Relaxed point defects in OCAl2 (Pna21)

Each is one defect in a periodic cell, named by the atoms that it adds and removes. Nearby atoms may have rearranged, and its site needn't be the most stable one. Unless it was free, the lattice is the bulk crystal's, which may come from another functional.

One O vacancy (Al32C16O15, charge +2), loosely relaxed in r2SCAN:
63
Lattice="-5.603 -6.2586 5.0731 5.603 -6.2586 5.0731 -5.603 6.2586 5.0731" pbc="T T T"
Al 0.449 -2.38 1.934
O -0.462 -0.79 2.598
Al -0.401 -3.858 4.428
Al -3.258 0.745 4.435
Al -3.226 -2.311 4.461
Al -0.46 -0.85 4.529
C -2.266 -0.778 5.048
O 0.462 -5.477 5.068
O -2.285 -3.893 5.065
O 3.203 -3.859 5.068
C -5.032 -2.359 5.063
C 0.568 -2.345 5.06
O -5.142 0.777 5.076
O -2.365 2.357 5.072
C -5.015 3.903 5.078
Al -2.328 -7.017 6.984
Al 3.259 -6.995 7.026
Al 0.431 -5.422 7.006
Al -2.358 -3.953 6.999
Al 3.207 -3.956 7.011
Al -5.14 -2.397 6.99
Al 0.462 -2.423 6.965
Al -2.389 -0.739 6.953
Al -5.171 0.828 7.009
Al -2.41 2.29 6.995
Al -5.208 -5.441 7.297
O -3.253 -8.602 7.601
O 2.35 -8.617 7.609
O -0.438 -7.035 7.613
C -3.361 -5.491 7.566
C 2.23 -5.479 7.587
C -6.197 -3.882 7.62
C -0.57 -3.909 7.617
O -3.253 -2.36 7.603
O -6.04 -0.788 7.602
O -0.469 -0.81 7.572
C -3.375 0.769 7.607
C -6.177 2.348 7.583
Al -0.547 -1.059 9.419
Al -8.525 0.75 9.439
Al -0.641 -9.902 9.452
Al -3.264 -8.511 9.531
Al -0.414 -7.06 9.54
Al -3.26 -5.51 9.527
Al -0.444 -3.899 9.537
Al -8.822 -2.289 9.531
Al -3.219 -2.308 9.529
Al -5.973 -0.839 9.532
Al -3.266 0.76 9.525
Al -6.076 -3.866 9.574
C -2.22 -7.023 10.123
O -2.354 -3.905 10.141
C -5.004 -2.36 10.143
C -7.768 -0.817 10.14
O -5.165 -5.487 10.165
C -2.233 -0.752 10.16
Al -2.335 -7.022 12.049
Al -5.189 -5.444 12.118
Al -2.374 -3.944 12.066
Al -5.127 -2.373 12.065
C -6.192 -3.903 12.644
O -3.251 -8.605 12.679
C -3.373 -5.489 12.671

One O vacancy (Al32C16O15, charge +1, atomic moments summing to 0.4 μB), loosely relaxed in r2SCAN:
63
Lattice="-5.603 -6.2586 5.0731 5.603 -6.2586 5.0731 -5.603 6.2586 5.0731" pbc="T T T"
O -0.459 -0.788 2.569
Al -0.422 -3.862 4.435
Al -3.258 0.742 4.444
Al -3.225 -2.302 4.468
Al -0.442 -0.839 4.5
O 0.454 -5.481 5.073
O -2.306 -3.893 5.068
O 3.21 -3.878 5.073
C -5.03 -2.358 5.064
C 0.57 -2.348 5.061
C -2.247 -0.775 5.054
O -5.149 0.777 5.076
O -2.358 2.354 5.073
C -5.022 3.911 5.069
Al -2.333 -7.013 6.985
Al 3.255 -6.995 7.01
Al 0.43 -5.425 7.012
Al -2.36 -3.955 7.001
Al 3.213 -3.958 7.009
Al -5.142 -2.393 6.989
Al 0.453 -2.406 6.977
Al -2.366 -0.74 6.969
Al -5.172 0.831 7.009
Al -2.392 2.29 7.005
Al -5.151 3.876 6.997
Al -5.202 -5.438 7.117
O -3.248 -8.607 7.606
O 2.352 -8.615 7.611
O -0.439 -7.039 7.614
C -3.367 -5.488 7.567
C 2.23 -5.48 7.595
C -6.189 -3.889 7.605
C -0.568 -3.909 7.608
O -3.249 -2.357 7.607
O -6.044 -0.782 7.606
O -0.459 -0.794 7.585
C -3.374 0.77 7.602
C -6.173 2.353 7.586
Al -0.548 -10.04 9.507
Al -3.246 -8.529 9.539
Al -0.427 -7.081 9.543
Al -3.267 -5.511 9.517
Al -6.062 -3.877 9.546
Al -0.452 -3.876 9.528
Al -8.824 -2.292 9.539
Al -3.224 -2.304 9.535
Al -0.48 -0.914 9.489
Al -5.994 -0.839 9.538
Al -8.669 0.743 9.492
Al -3.266 0.753 9.524
C -2.23 -7.019 10.128
O -2.358 -3.905 10.141
C -5.018 -2.367 10.14
C -7.786 -0.806 10.14
C -2.244 -0.763 10.149
O -5.159 -5.485 10.158
Al -2.341 -7.01 12.055
Al -5.182 -5.437 12.109
Al -2.371 -3.951 12.074
Al -5.137 -2.387 12.068
O -3.25 -8.605 12.682
C -3.37 -5.485 12.674
C -6.184 -3.906 12.66

One C vacancy (Al32C15O16, charge +4), loosely relaxed in r2SCAN:
63
Lattice="-5.603 -6.2586 5.0731 5.603 -6.2586 5.0731 -5.603 6.2586 5.0731" pbc="T T T"
O -0.248 -0.819 2.556
Al -0.365 -3.865 4.411
Al -3.306 -2.236 4.445
Al -0.393 -0.866 4.481
Al -3.256 0.777 4.456
O -5.135 -5.493 4.985
O -2.446 -3.888 4.988
C -2.222 -0.776 5.01
C -5.04 3.864 4.957
O 0.452 -5.479 5.062
O 3.269 -3.877 5.078
C -5.076 -2.324 5.105
O -5.169 0.775 5.084
O -2.326 2.375 5.067
C 0.572 -2.377 5.166
Al -5.546 -5.55 6.766
Al -2.252 -3.642 6.777
Al -2.359 -0.7 6.93
Al -5.121 3.836 6.898
Al 3.125 -6.995 7.017
Al 0.446 -5.446 6.967
Al 3.278 -3.967 7.013
Al -5.128 -2.387 7.023
Al -5.171 0.819 7.009
Al -2.372 2.254 6.995
Al 0.442 -2.451 7.084
Al -2.142 -7.213 7.211
O -3.276 -8.661 7.592
O 2.311 -8.617 7.611
O -0.319 -7.079 7.593
C 2.223 -5.421 7.613
C -6.058 -3.983 7.598
C -0.67 -4.034 7.623
O -3.24 -2.354 7.6
O -6.113 -0.795 7.602
O -0.481 -0.8 7.613
C -3.376 0.757 7.604
C -6.136 2.362 7.586
Al -8.871 0.749 9.411
Al -0.486 -10.054 9.494
Al -3.286 -8.601 9.521
Al -0.369 -7.053 9.516
Al -6.051 -3.902 9.537
Al -0.505 -3.927 9.548
Al -0.468 -0.892 9.496
Al -3.241 0.748 9.527
Al -8.809 -2.273 9.596
Al -3.236 -2.263 9.557
Al -6.074 -0.787 9.591
C -2.278 -6.965 9.812
C -5.065 -2.336 10.072
O -5.184 -5.485 10.178
O -2.382 -3.861 10.194
C -2.216 -0.751 10.196
Al -3.332 -5.452 10.308
C -7.904 -0.658 10.333
Al -2.269 -7.099 11.957
Al -5.125 -2.426 11.995
Al -5.274 -5.456 12.139
Al -2.32 -3.867 12.14
C -3.344 -5.521 12.452
O -3.095 -8.601 12.707
C -6.177 -3.881 12.659

One C vacancy (Al32C15O16, charge -4), loosely relaxed in r2SCAN:
63
Lattice="-5.603 -6.2586 5.0731 5.603 -6.2586 5.0731 -5.603 6.2586 5.0731" pbc="T T T"
Al 0.387 -2.342 1.931
O -0.7 -1.006 2.638
Al -0.448 -3.865 4.424
Al -3.243 0.737 4.44
Al -3.34 -5.475 4.52
Al -3.229 -2.339 4.475
Al -0.5 -0.818 4.475
O -5.268 -5.466 4.805
O -2.255 -3.874 4.956
O 0.447 -5.495 5.087
O 3.229 -3.898 5.072
C -5.018 -2.398 5.093
C 0.555 -2.34 5.063
C -2.316 -0.805 5.08
O -5.133 0.778 5.077
O -2.425 2.361 5.079
C -5.046 3.94 5.058
Al -2.783 -6.844 6.833
Al 3.253 -6.997 7.002
Al -2.397 -4.182 7.037
Al 3.289 -3.953 6.995
Al -5.064 -2.441 7.005
Al 0.432 -2.371 6.976
Al -2.374 -0.74 6.99
Al -5.145 0.813 7.01
Al -2.391 2.329 7.005
Al 0.457 -5.435 7.053
Al -4.703 -5.233 7.248
O -3.34 -8.707 7.606
O 2.363 -8.641 7.608
C 2.279 -5.431 7.594
C -6.136 -3.919 7.613
C -0.551 -3.891 7.601
O -6.009 -0.781 7.622
O -0.491 -0.783 7.61
C -3.351 0.791 7.611
C -6.144 2.305 7.583
O -0.048 -7.056 7.708
O -3.245 -2.244 7.652
Al -3.01 -5.67 9.058
Al -0.468 -10.124 9.512
Al -3.254 -8.512 9.502
Al -0.371 -7.136 9.512
Al -5.99 -3.918 9.534
Al -0.447 -3.841 9.539
Al -8.856 -2.305 9.519
Al -3.21 -2.348 9.546
Al -3.258 0.737 9.531
Al -6.029 -0.865 9.558
Al -0.468 -0.799 9.562
C -7.847 -0.796 10.05
C -2.167 -7.068 10.149
C -5.019 -2.371 10.147
C -2.273 -0.776 10.148
O -2.195 -3.789 10.214
O -5.576 -5.494 10.33
Al -2.369 -6.964 12.065
Al -5.233 -5.387 12.107
Al -2.35 -3.987 12.064
Al -5.122 -2.38 12.07
O -3.248 -8.607 12.661
C -3.403 -5.462 12.678
C -6.211 -3.832 12.679

One C vacancy (Al32C15O16, charge +2), loosely relaxed in r2SCAN:
63
Lattice="-5.603 -6.2586 5.0731 5.603 -6.2586 5.0731 -5.603 6.2586 5.0731" pbc="T T T"
O -0.226 -0.759 2.54
Al -0.434 -3.863 4.46
Al -3.258 -2.261 4.47
Al -0.396 -0.854 4.456
Al -3.258 0.757 4.453
O -5.1 -5.49 5.017
O -2.419 -3.918 5.009
C -2.212 -0.767 5.022
C -5.041 3.863 4.997
O 0.445 -5.485 5.061
O 3.258 -3.898 5.072
C 0.574 -2.367 5.114
C -5.053 -2.331 5.063
O -5.175 0.775 5.072
O -2.332 2.368 5.061
Al -5.066 -5.439 6.949
Al -2.453 -3.995 6.93
Al -5.124 3.864 6.935
Al -2.309 -6.995 7.012
Al 3.194 -6.966 6.982
Al 0.425 -5.439 6.98
Al 3.275 -3.99 7.002
Al -5.139 -2.389 6.982
Al 0.403 -2.446 7.023
Al -2.356 -0.753 6.951
Al -5.176 0.838 7
Al -2.368 2.29 6.997
O -3.25 -8.57 7.583
O 2.333 -8.595 7.614
O -0.458 -7.043 7.585
C 2.213 -5.45 7.605
C -6.093 -3.961 7.575
C -0.68 -3.994 7.581
O -3.267 -2.397 7.599
O -6.076 -0.788 7.598
O -0.465 -0.803 7.624
C -3.371 0.763 7.58
C -6.145 2.375 7.61
Al -8.866 0.751 9.382
Al -0.466 -10.107 9.538
Al -3.254 -8.568 9.534
Al -0.42 -7.072 9.52
Al -6.054 -3.877 9.508
Al -0.49 -3.911 9.503
Al -8.826 -2.295 9.546
Al -3.248 -2.28 9.543
Al -3.25 0.746 9.51
Al -0.443 -0.859 9.554
Al -6.044 -0.82 9.554
C -2.251 -7.014 10.029
C -5.055 -2.352 10.12
C -2.235 -0.77 10.147
C -7.873 -0.712 10.137
O -5.174 -5.476 10.161
O -2.374 -3.875 10.175
Al -3.313 -5.479 10.316
Al -2.284 -7.095 12.03
Al -5.168 -2.403 12.043
Al -5.279 -5.451 12.136
Al -2.326 -3.852 12.129
C -3.359 -5.487 12.455
O -3.169 -8.622 12.688
C -6.183 -3.897 12.692

One C vacancy (Al32C15O16, charge -2), loosely relaxed in r2SCAN:
63
Lattice="-5.603 -6.2586 5.0731 5.603 -6.2586 5.0731 -5.603 6.2586 5.0731" pbc="T T T"
O -0.676 -1.014 2.649
Al -0.439 -3.869 4.409
Al -3.242 0.749 4.434
Al -3.309 -5.468 4.52
Al -3.236 -2.275 4.455
Al -0.476 -0.861 4.475
O -5.203 -5.467 4.823
O -2.263 -3.819 4.947
C -5.032 3.903 5.023
O 0.437 -5.495 5.071
O 3.266 -3.888 5.072
C -5.037 -2.355 5.064
C 0.569 -2.371 5.091
C -2.27 -0.761 5.095
O -5.142 0.774 5.068
O -2.366 2.356 5.062
Al -2.947 -7.025 6.818
Al 3.269 -6.992 7.003
Al 0.433 -5.448 7.018
Al 3.333 -3.997 6.994
Al -2.468 -3.93 6.951
Al -5.096 -2.436 6.983
Al 0.403 -2.435 7.002
Al -2.355 -0.711 7.004
Al -5.149 0.807 6.999
Al -2.372 2.3 7.003
Al -5.25 3.9 6.976
Al -4.575 -5.233 7.238
O -3.297 -8.702 7.617
O 2.345 -8.621 7.609
C 2.252 -5.442 7.585
C -6.069 -3.98 7.612
C -0.651 -3.967 7.608
O -3.227 -2.254 7.63
O -6.042 -0.799 7.603
O -0.467 -0.805 7.609
C -3.362 0.792 7.621
C -6.147 2.302 7.568
O -0.233 -7.032 7.657
Al -0.436 -10.136 9.497
Al -3.244 -8.535 9.531
Al -0.412 -7.099 9.496
Al -3.304 -5.457 9.496
Al -5.994 -3.913 9.538
Al -0.477 -3.883 9.547
Al -8.824 -2.313 9.496
Al -3.249 0.74 9.54
Al -3.221 -2.304 9.557
Al -6.036 -0.854 9.553
Al -0.432 -0.796 9.564
C -2.231 -6.988 10.073
C -5.025 -2.359 10.137
C -7.844 -0.785 10.115
C -2.241 -0.774 10.146
O -2.301 -3.859 10.217
O -5.258 -5.523 10.254
Al -2.341 -6.978 12.022
Al -5.183 -5.43 12.133
Al -2.363 -3.971 12.115
Al -5.161 -2.364 12.06
C -6.182 -3.879 12.649
O -3.169 -8.627 12.659
C -3.36 -5.494 12.684

One C vacancy (Al32C15O16, charge +3, atomic moments summing to 0.4 μB), loosely relaxed in r2SCAN:
63
Lattice="-5.603 -6.2586 5.0731 5.603 -6.2586 5.0731 -5.603 6.2586 5.0731" pbc="T T T"
O -0.237 -0.777 2.537
Al -0.414 -3.86 4.444
Al -3.275 -2.245 4.461
Al -0.397 -0.857 4.466
Al -3.257 0.769 4.454
O -5.116 -5.491 5.007
O -2.429 -3.903 5.001
C -2.216 -0.764 5.016
C -5.044 3.862 4.977
O 0.445 -5.48 5.061
O 3.264 -3.889 5.074
C 0.573 -2.37 5.135
C -5.061 -2.331 5.082
O -5.174 0.776 5.077
O -2.33 2.376 5.064
Al -5.228 -5.472 6.882
Al -2.395 -3.871 6.872
Al -2.358 -0.736 6.941
Al -5.124 3.85 6.916
Al 3.18 -6.972 6.993
Al 0.441 -5.445 6.973
Al 3.278 -3.983 7
Al -5.135 -2.379 7
Al 0.405 -2.448 7.045
Al -5.174 0.834 7.004
Al -2.366 2.268 6.995
Al -2.211 -7.113 7.095
O -3.256 -8.608 7.588
O 2.326 -8.602 7.613
O -0.389 -7.065 7.591
C 2.221 -5.434 7.608
C -6.08 -3.96 7.591
C -0.681 -4.022 7.599
O -3.257 -2.378 7.597
O -6.097 -0.789 7.604
O -0.473 -0.806 7.621
C -3.375 0.759 7.588
C -6.143 2.373 7.603
Al -8.872 0.757 9.385
Al -0.476 -10.088 9.519
Al -3.267 -8.584 9.529
Al -0.395 -7.065 9.521
Al -6.055 -3.886 9.528
Al -0.501 -3.92 9.523
Al -3.249 -2.273 9.547
Al -0.461 -0.872 9.534
Al -3.246 0.743 9.516
Al -8.824 -2.287 9.563
Al -6.053 -0.799 9.569
C -2.263 -6.992 9.942
C -5.065 -2.343 10.103
O -5.178 -5.479 10.166
O -2.381 -3.869 10.182
C -2.237 -0.768 10.162
C -7.89 -0.683 10.221
Al -3.323 -5.465 10.317
Al -2.28 -7.095 11.991
Al -5.14 -2.419 12.026
Al -5.279 -5.46 12.137
Al -2.324 -3.854 12.133
C -3.353 -5.501 12.453
O -3.132 -8.612 12.697
C -6.178 -3.896 12.678

One C vacancy (Al32C15O16, charge -3, atomic moments summing to 0.4 μB), loosely relaxed in r2SCAN:
63
Lattice="-5.603 -6.2586 5.0731 5.603 -6.2586 5.0731 -5.603 6.2586 5.0731" pbc="T T T"
Al 0.38 -2.331 1.919
O -0.7 -1.005 2.647
Al -0.443 -3.865 4.415
Al -3.24 0.744 4.437
Al -3.328 -5.474 4.529
Al -3.233 -2.311 4.466
Al -0.492 -0.839 4.479
O -5.25 -5.468 4.818
O -2.258 -3.845 4.957
C -5.041 3.923 5.038
O 0.444 -5.495 5.08
O 3.249 -3.893 5.072
C -5.028 -2.382 5.082
C 0.562 -2.355 5.08
C -2.298 -0.785 5.089
O -5.132 0.776 5.074
O -2.395 2.359 5.072
Al -2.869 -6.894 6.862
Al 3.254 -6.998 7.002
Al 0.451 -5.444 7.036
Al -2.45 -4.057 6.995
Al 3.314 -3.97 6.996
Al -5.085 -2.438 6.997
Al 0.417 -2.407 6.993
Al -2.366 -0.727 6.996
Al -5.147 0.814 7.008
Al -2.382 2.322 7.007
Al -4.676 -5.26 7.204
O -3.312 -8.689 7.615
O 2.354 -8.637 7.607
C 2.271 -5.433 7.588
C -6.1 -3.954 7.614
C -0.604 -3.937 7.605
O -3.231 -2.269 7.633
O -6.031 -0.787 7.617
O -0.481 -0.796 7.607
C -3.356 0.792 7.618
C -6.144 2.314 7.57
O -0.112 -7.049 7.691
Al -3.105 -5.527 9.243
Al -0.454 -10.131 9.498
Al -3.249 -8.517 9.517
Al -0.382 -7.121 9.505
Al -5.998 -3.921 9.54
Al -0.448 -3.864 9.541
Al -8.838 -2.3 9.517
Al -3.221 -2.331 9.546
Al -3.255 0.737 9.538
Al -6.039 -0.858 9.563
Al -0.455 -0.802 9.557
C -2.193 -7.022 10.112
C -5.025 -2.367 10.139
C -7.848 -0.786 10.104
C -2.262 -0.785 10.144
O -2.254 -3.857 10.194
O -5.425 -5.513 10.28
Al -2.356 -6.967 12.046
Al -5.205 -5.409 12.106
Al -2.357 -3.986 12.089
Al -5.138 -2.376 12.063
O -3.204 -8.615 12.663
C -3.384 -5.479 12.69
C -6.195 -3.86 12.66

One C vacancy (Al32C15O16, charge -5, atomic moments summing to 0.3 μB), loosely relaxed in r2SCAN:
63
Lattice="-5.603 -6.2586 5.0731 5.603 -6.2586 5.0731 -5.603 6.2586 5.0731" pbc="T T T"
Al 0.411 -2.287 1.882
O -0.715 -0.981 2.626
Al -0.449 -3.843 4.414
Al -3.238 0.737 4.441
Al -3.326 -5.449 4.518
Al -3.211 -2.333 4.48
Al -0.439 -0.783 4.465
O -2.253 -3.864 4.865
C -5.059 3.909 5.001
O 0.45 -5.491 5.081
O 3.236 -3.903 5.072
C -5.003 -2.398 5.1
C 0.555 -2.34 5.079
C -2.286 -0.797 5.069
O -5.131 0.768 5.078
O -2.423 2.363 5.077
Al -2.873 -6.891 6.783
Al 0.478 -8.625 6.998
Al 3.237 -6.985 7
Al 0.452 -5.433 7.046
Al 3.286 -3.948 6.986
Al -5.039 -2.471 7.01
Al 0.423 -2.383 6.982
Al -2.369 -0.757 6.982
Al -5.136 0.823 7.009
Al -2.381 2.319 7.001
Al -2.412 -4.321 7.166
Al -4.79 -5.361 7.25
O -3.333 -8.739 7.602
O 2.356 -8.618 7.612
C 2.274 -5.419 7.595
C -6.136 -3.938 7.614
C -0.559 -3.906 7.586
O -5.996 -0.779 7.628
O -0.492 -0.782 7.611
C -3.338 0.781 7.6
C -6.102 2.335 7.576
O -0.039 -7.048 7.72
O -3.263 -2.237 7.674
Al -3.069 -5.778 9.065
Al -0.47 -10.109 9.515
Al -3.27 -8.483 9.487
Al -0.364 -7.134 9.521
Al -5.98 -3.912 9.538
Al -0.498 -3.865 9.524
Al -8.866 -2.315 9.501
Al -3.255 0.75 9.52
Al -3.205 -2.333 9.563
Al -6.03 -0.854 9.551
Al -0.462 -0.799 9.561
O 0.341 -11.713 9.822
C -7.854 -0.804 10.014
C -5.023 -2.356 10.149
C -2.269 -0.748 10.149
C -2.141 -7.103 10.186
O -2.168 -3.67 10.302
O -5.591 -5.457 10.381
Al -2.362 -6.961 12.085
Al -5.225 -5.37 12.142
Al -2.323 -3.96 12.093
O -3.254 -8.617 12.655
C -3.388 -5.445 12.672
C -6.21 -3.809 12.689

One C vacancy (Al32C15O16, charge +1, atomic moments summing to 0.4 μB), loosely relaxed in r2SCAN:
63
Lattice="-5.603 -6.2586 5.0731 5.603 -6.2586 5.0731 -5.603 6.2586 5.0731" pbc="T T T"
O -0.375 -0.782 2.526
Al -0.436 -3.862 4.428
Al -3.245 -2.248 4.446
Al -0.414 -0.849 4.446
Al -3.263 0.761 4.446
O -2.352 -3.878 4.915
O -5.087 -5.492 5.001
C -2.22 -0.753 5.039
C -5.046 3.862 4.991
O 0.44 -5.485 5.059
O 3.26 -3.905 5.083
C 0.567 -2.365 5.101
C -5.037 -2.336 5.055
O -5.179 0.771 5.061
O -2.334 2.371 5.069
Al -2.509 -3.939 6.877
Al -5.137 3.872 6.935
Al -2.442 -6.979 7.03
Al 3.286 -6.947 6.998
Al -4.891 -5.423 6.982
Al 0.399 -5.444 6.985
Al 3.286 -4.003 7.015
Al 0.387 -2.451 7.015
Al -5.106 -2.433 6.979
Al -2.36 -0.733 6.967
Al -5.17 0.826 6.994
Al -2.365 2.286 7.009
O -3.257 -8.647 7.6
O 2.345 -8.587 7.604
O -0.492 -7.04 7.593
C 2.202 -5.461 7.597
C -6.081 -3.997 7.582
C -0.719 -3.99 7.565
O -3.254 -2.309 7.629
O -6.059 -0.803 7.606
O -0.459 -0.798 7.623
C -3.372 0.774 7.59
C -6.14 2.361 7.579
Al -8.856 0.771 9.387
Al -3.251 -8.578 9.537
Al -0.426 -7.086 9.518
Al -6.049 -3.878 9.507
Al -0.504 -3.907 9.492
Al -3.25 0.743 9.519
Al -0.452 -10.124 9.552
Al -8.829 -2.291 9.551
Al -3.25 -2.262 9.552
Al -6.048 -0.822 9.56
Al -0.434 -0.844 9.562
C -2.237 -7.048 10.077
C -5.058 -2.351 10.133
C -7.877 -0.707 10.137
O -5.173 -5.482 10.169
O -2.383 -3.881 10.166
C -2.229 -0.763 10.151
Al -3.304 -5.506 10.3
Al -2.27 -7.104 12.057
Al -5.267 -5.448 12.139
Al -2.33 -3.854 12.125
Al -5.18 -2.386 12.056
C -3.352 -5.492 12.454
O -3.17 -8.634 12.696
C -6.176 -3.901 12.701

One C vacancy (Al32C15O16, charge -1, atomic moments summing to 0.4 μB), loosely relaxed in r2SCAN:
63
Lattice="-5.603 -6.2586 5.0731 5.603 -6.2586 5.0731 -5.603 6.2586 5.0731" pbc="T T T"
O -0.539 -0.918 2.581
Al -0.43 -3.857 4.387
Al -3.229 -2.252 4.436
Al -3.26 0.762 4.435
Al -3.26 -5.458 4.517
Al -0.441 -0.853 4.451
O -2.253 -3.796 4.908
O -5.177 -5.491 5.005
C -5.035 -2.346 5.045
C -5.044 3.884 4.997
O 0.436 -5.485 5.062
O 3.27 -3.901 5.09
C 0.567 -2.374 5.102
C -2.243 -0.74 5.066
O -5.163 0.767 5.063
O -2.354 2.368 5.07
Al -2.513 -3.911 6.868
Al -5.187 3.884 6.946
Al -2.544 -6.993 7.047
Al 3.291 -6.982 6.997
Al 0.39 -5.444 6.998
Al -4.667 -5.28 7.019
Al 3.31 -3.999 7.025
Al -5.102 -2.44 6.976
Al 0.378 -2.447 7.021
Al -2.35 -0.709 6.988
Al -5.164 0.81 7
Al -2.367 2.289 7.012
C -6.153 2.329 7.542
O -3.265 -8.678 7.629
O 2.34 -8.605 7.596
O -0.456 -7.039 7.623
C 2.21 -5.464 7.582
C -6.066 -4.004 7.604
C -0.714 -3.985 7.597
O -3.246 -2.26 7.629
O -6.06 -0.802 7.612
O -0.463 -0.798 7.616
C -3.372 0.786 7.612
Al -0.438 -10.148 9.528
Al -0.432 -7.094 9.528
Al -3.319 -5.514 9.494
Al -6.022 -3.9 9.527
Al -0.509 -3.894 9.533
Al -8.826 -2.274 9.547
Al -3.253 0.736 9.536
Al -3.244 -8.567 9.559
Al -3.239 -2.292 9.554
Al -6.052 -0.835 9.561
Al -0.436 -0.815 9.566
C -2.243 -7.013 10.095
C -5.049 -2.353 10.138
C -2.241 -0.777 10.144
O -5.185 -5.508 10.201
O -2.366 -3.897 10.177
C -7.849 -0.746 10.201
Al -2.349 -6.992 12.042
Al -5.164 -5.443 12.115
Al -2.377 -3.97 12.102
Al -5.175 -2.387 12.061
O -3.158 -8.624 12.696
C -3.359 -5.497 12.706
C -6.171 -3.916 12.674

One Al vacancy (Al31C16O16, charge -3), relaxed in r2SCAN:
63
Lattice="-5.603 -6.2586 5.0731 5.603 -6.2586 5.0731 -5.603 6.2586 5.0731" pbc="T T T"
O -0.467 -0.762 2.549
Al -0.424 -3.848 4.423
Al -3.258 0.729 4.448
Al -3.196 -2.34 4.451
Al -0.444 -0.786 4.521
Al -3.228 -5.561 4.78
O -5.425 -5.47 5.039
O -2.196 -3.813 5.036
C -2.274 -0.797 5.05
O 0.463 -5.478 5.077
O 3.209 -3.922 5.074
C -4.985 -2.403 5.056
C 0.559 -2.331 5.067
O -5.115 0.775 5.083
O -2.408 2.33 5.079
C -5.035 3.945 5.052
Al -2.322 -7.031 6.944
C -3.392 -5.488 6.935
Al 3.241 -7.002 6.98
Al -5.232 -5.405 6.959
Al 0.431 -5.418 7.023
Al -2.346 -3.961 6.988
Al 3.22 -3.935 6.996
Al -5.141 -2.406 6.975
Al 0.433 -2.389 6.99
Al -2.357 -0.745 6.971
Al -5.144 0.828 7.011
Al -2.375 2.315 7.004
Al -5.152 3.898 6.976
O -3.27 -8.602 7.615
O 2.368 -8.605 7.608
O -0.405 -7.029 7.614
C 2.239 -5.474 7.594
C -6.194 -3.885 7.624
C -0.561 -3.905 7.63
O -3.221 -2.365 7.622
O -5.92 -0.776 7.625
O -0.482 -0.783 7.608
C -3.342 0.783 7.598
C -6.135 2.351 7.583
Al -0.5 -10.106 9.509
Al -8.838 -2.311 9.521
Al -5.962 -0.885 9.515
Al -0.488 -0.822 9.536
Al -3.251 0.745 9.522
Al -3.238 -8.451 9.568
Al -0.414 -7.123 9.579
Al -6.039 -3.894 9.554
Al -0.491 -3.859 9.568
Al -3.187 -2.361 9.587
C -4.987 -2.393 10.145
C -7.728 -0.918 10.084
C -2.28 -0.773 10.135
C -2.152 -7.087 10.172
O -2.19 -3.722 10.244
O -5.464 -5.468 10.261
Al -2.432 -6.948 12.018
Al -2.355 -4.027 12.049
Al -5.157 -5.386 12.077
Al -5.133 -2.389 12.053
O -3.312 -8.632 12.681
C -6.189 -3.86 12.67
C -3.389 -5.473 12.847

One Al vacancy (Al31C16O16, charge -2, atomic moments summing to 0.5 μB), loosely relaxed in r2SCAN:
63
Lattice="-5.603 -6.2586 5.0731 5.603 -6.2586 5.0731 -5.603 6.2586 5.0731" pbc="T T T"
O -0.476 -0.762 2.55
Al -0.45 -3.839 4.429
Al -3.253 0.734 4.446
Al -3.229 -2.328 4.454
Al -0.462 -0.78 4.512
Al -3.251 -5.548 4.757
O -5.356 -5.464 5.04
O -2.253 -3.828 5.041
O 0.456 -5.474 5.072
O 3.215 -3.899 5.074
C -5.035 -2.368 5.06
C 0.552 -2.318 5.062
C -2.287 -0.802 5.053
O -5.138 0.794 5.072
O -2.401 2.33 5.076
C -5.026 3.953 5.056
Al -2.322 -7.045 6.881
Al 3.24 -7.005 6.98
C -3.378 -5.517 7.032
Al -5.217 -5.416 6.981
Al 0.428 -5.403 7.006
Al -2.354 -3.971 7.006
Al 3.223 -3.958 7.007
Al -5.13 -2.407 6.988
Al 0.436 -2.375 6.987
Al -2.356 -0.749 6.975
Al -5.151 0.845 7.01
Al -2.37 2.302 7
Al -5.158 3.905 6.978
O -3.25 -8.603 7.614
O 2.351 -8.605 7.611
O -0.431 -7.019 7.602
C 2.228 -5.484 7.595
C -6.188 -3.888 7.613
C -0.559 -3.892 7.617
O -3.232 -2.368 7.62
O -5.962 -0.771 7.612
O -0.476 -0.776 7.607
C -3.352 0.779 7.595
C -6.143 2.361 7.589
Al -0.486 -10.116 9.504
Al -3.265 -8.52 9.54
Al -0.369 -7.062 9.524
Al -6.03 -3.896 9.544
Al -8.837 -2.327 9.521
Al -5.956 -0.872 9.519
Al -0.471 -0.813 9.533
Al -3.254 0.744 9.518
Al -0.485 -3.826 9.554
Al -3.18 -2.36 9.587
C -7.742 -0.898 10.028
C -4.987 -2.384 10.136
C -2.266 -0.765 10.133
O -2.189 -3.745 10.234
C -2.096 -7.199 10.262
O -5.458 -5.47 10.251
Al -5.132 -2.393 12.044
Al -5.159 -5.39 12.066
Al -2.359 -4.011 12.05
Al -2.364 -6.973 12.178
O -3.289 -8.638 12.676
C -6.186 -3.862 12.669
C -3.387 -5.468 12.818
